Relaxed crystal structures

NaI (Fm-3m), relaxed in PBE:
{"group": "Fm-3m", "cell": {"a": 6.533}, "sites": [["Na", "4a", 0, 0, 0], ["I", "4b", 0.5, 0.5, 0.5]]}

Na3ScCl6 (P21/c), relaxed in PBE:
{"group": "P2_1/n", "cell": {"a": 6.788, "b": 7.207, "c": 10.065, "beta": 90.1}, "sites": [["Sc", "2a", 0, 0, 0], ["Na", "2d", 0, 0, 0.5], ["Na", "4e", 0.5288, 0.9214, 0.2433], ["Cl", "4e", 0.1339, 0.0564, 0.2303], ["Cl", "4e", 0.7005, 0.1788, 0.0625], ["Cl", "4e", 0.167, 0.2921, 0.9237]]}

NaI (P63/mmc), relaxed in PBE:
{"group": "P6_3/mmc", "cell": {"a": 5.471, "c": 6.527}, "sites": [["Na", "2c", "1/3", "2/3", 0.25], ["I", "2d", "1/3", "2/3", 0.75]]}

Na2BeCl4 (Cmcm), relaxed in PBE:
{"group": "Cmcm", "cell": {"a": 7.207, "b": 11.156, "c": 8.404}, "sites": [["Na", "4a", 0, 0, 0], ["Na", "4c", 0, 0.6641, 0.25], ["Be", "4c", 0, 0.3518, 0.25], ["Cl", "8f", 0, 0.2476, 0.054], ["Cl", "8g", 0.2304, 0.4626, 0.25]]}

Na2BeCl4 (P21/m), relaxed in PBE:
{"group": "P2_1/m", "cell": {"a": 7.236, "b": 8.383, "c": 6.429, "beta": 119.57}, "sites": [["Na", "2a", 0, 0, 0], ["Na", "2e", 0.5701, 0.25, 0.391], ["Be", "2e", 0.3507, 0.25, 0.7106], ["Cl", "4f", 0.2528, 0.0545, 0.4974], ["Cl", "2e", 0.6779, 0.25, 0.9081], ["Cl", "2e", 0.2274, 0.25, 0.9363]]}

Na3BeICl4 (P4/nmm), relaxed in PBE:
{"group": "P4/nmm", "origin": 2, "cell": {"a": 8.804, "c": 6.245}, "sites": [["Be", "2a", 0.75, 0.25, 0], ["Na", "4e", 0, 0, 0.5], ["Na", "2c", 0.25, 0.25, 0.1164], ["I", "2c", 0.25, 0.25, 0.6369], ["Cl", "8i", 0.25, 0.5653, 0.1991]]}

Na2LiBr3 (Cmc21), relaxed in PBE:
{"group": "Cmc2_1", "cell": {"a": 4.237, "b": 24.976, "c": 6.155}, "sites": [["Li", "4a", 0, 0.0524, 0.05], ["Na", "4a", 0, 0.6224, 0.4956], ["Na", "4a", 0, 0.2066, -0.0094], ["Br", "4a", 0, 0.0453, 0.4592], ["Br", "4a", 0, 0.6178, -0.0135], ["Br", "4a", 0, 0.2093, 0.4903]]}

Na4LiIBr4 (Cmc21), relaxed in PBE:
{"group": "Cmc2_1", "cell": {"a": 4.331, "b": 42.531, "c": 6.271}, "sites": [["Li", "4a", 0, 0.028, 0.065], ["Na", "4a", 0, 0.5746, 0.4839], ["Na", "4a", 0, 0.1279, -0.0135], ["Na", "4a", 0, 0.6753, 0.4856], ["Na", "4a", 0, 0.2258, -0.0141], ["Br", "4a", 0, 0.0282, 0.4623], ["I", "4a", 0, 0.571, -0.0194], ["Br", "4a", 0, 0.1266, 0.4842], ["Br", "4a", 0, 0.6761, -0.0148], ["Br", "4a", 0, 0.2252, 0.4857]]}

Na3LiBr4 (Cmc21), relaxed in PBE:
{"group": "Cmc2_1", "cell": {"a": 4.248, "b": 33.539, "c": 6.11}, "sites": [["Li", "4a", 0, 0.0391, 0.059], ["Na", "4a", 0, 0.5912, 0.5063], ["Na", "4a", 0, 0.1543, 0.0017], ["Na", "4a", 0, 0.7187, 0.5014], ["Br", "4a", 0, 0.0339, 0.4718], ["Br", "4a", 0, 0.5881, -0.0014], ["Br", "4a", 0, 0.1558, 0.5014], ["Br", "4a", 0, 0.7175, 0.0014]]}

Na5I4Cl (Cmc21), relaxed in PBE:
{"group": "Cmc2_1", "cell": {"a": 4.598, "b": 45.42, "c": 6.506}, "sites": [["Na", "4a", 0, 0.027, 0.04], ["Na", "4a", 0, 0.5676, 0.478], ["Na", "4a", 0, 0.1241, -0.0244], ["Na", "4a", 0, 0.6726, 0.4747], ["Na", "4a", 0, 0.2251, -0.0257], ["Cl", "4a", 0, 0.0304, 0.4605], ["I", "4a", 0, 0.5718, -0.0276], ["I", "4a", 0, 0.1221, 0.475], ["I", "4a", 0, 0.6739, -0.0255], ["I", "4a", 0, 0.2242, 0.4741]]}

Na4I3Br (Cmcm), relaxed in PBE:
{"group": "Cmcm", "cell": {"a": 4.652, "b": 37.054, "c": 6.41}, "sites": [["Na", "4c", 0, 0.0374, 0.25], ["Na", "4c", 0, 0.1582, 0.25], ["Na", "4c", 0, 0.2826, 0.25], ["Na", "4c", 0, 0.4101, 0.25], ["I", "4c", 0, 0.5942, 0.25], ["I", "4c", 0, 0.7193, 0.25], ["I", "4c", 0, 0.8443, 0.25], ["Br", "4c", 0, 0.9609, 0.25]]}

Na3InCl6 (P-31c), relaxed in PBE:
{"group": "P-31c", "cell": {"a": 7.014, "c": 12.623}, "sites": [["In", "2c", "1/3", "2/3", 0.25], ["Na", "2a", 0, 0, 0.25], ["Na", "4f", "1/3", "2/3", 0.5393], ["Cl", "12i", 0.3183, 0.3659, 0.3704]]}
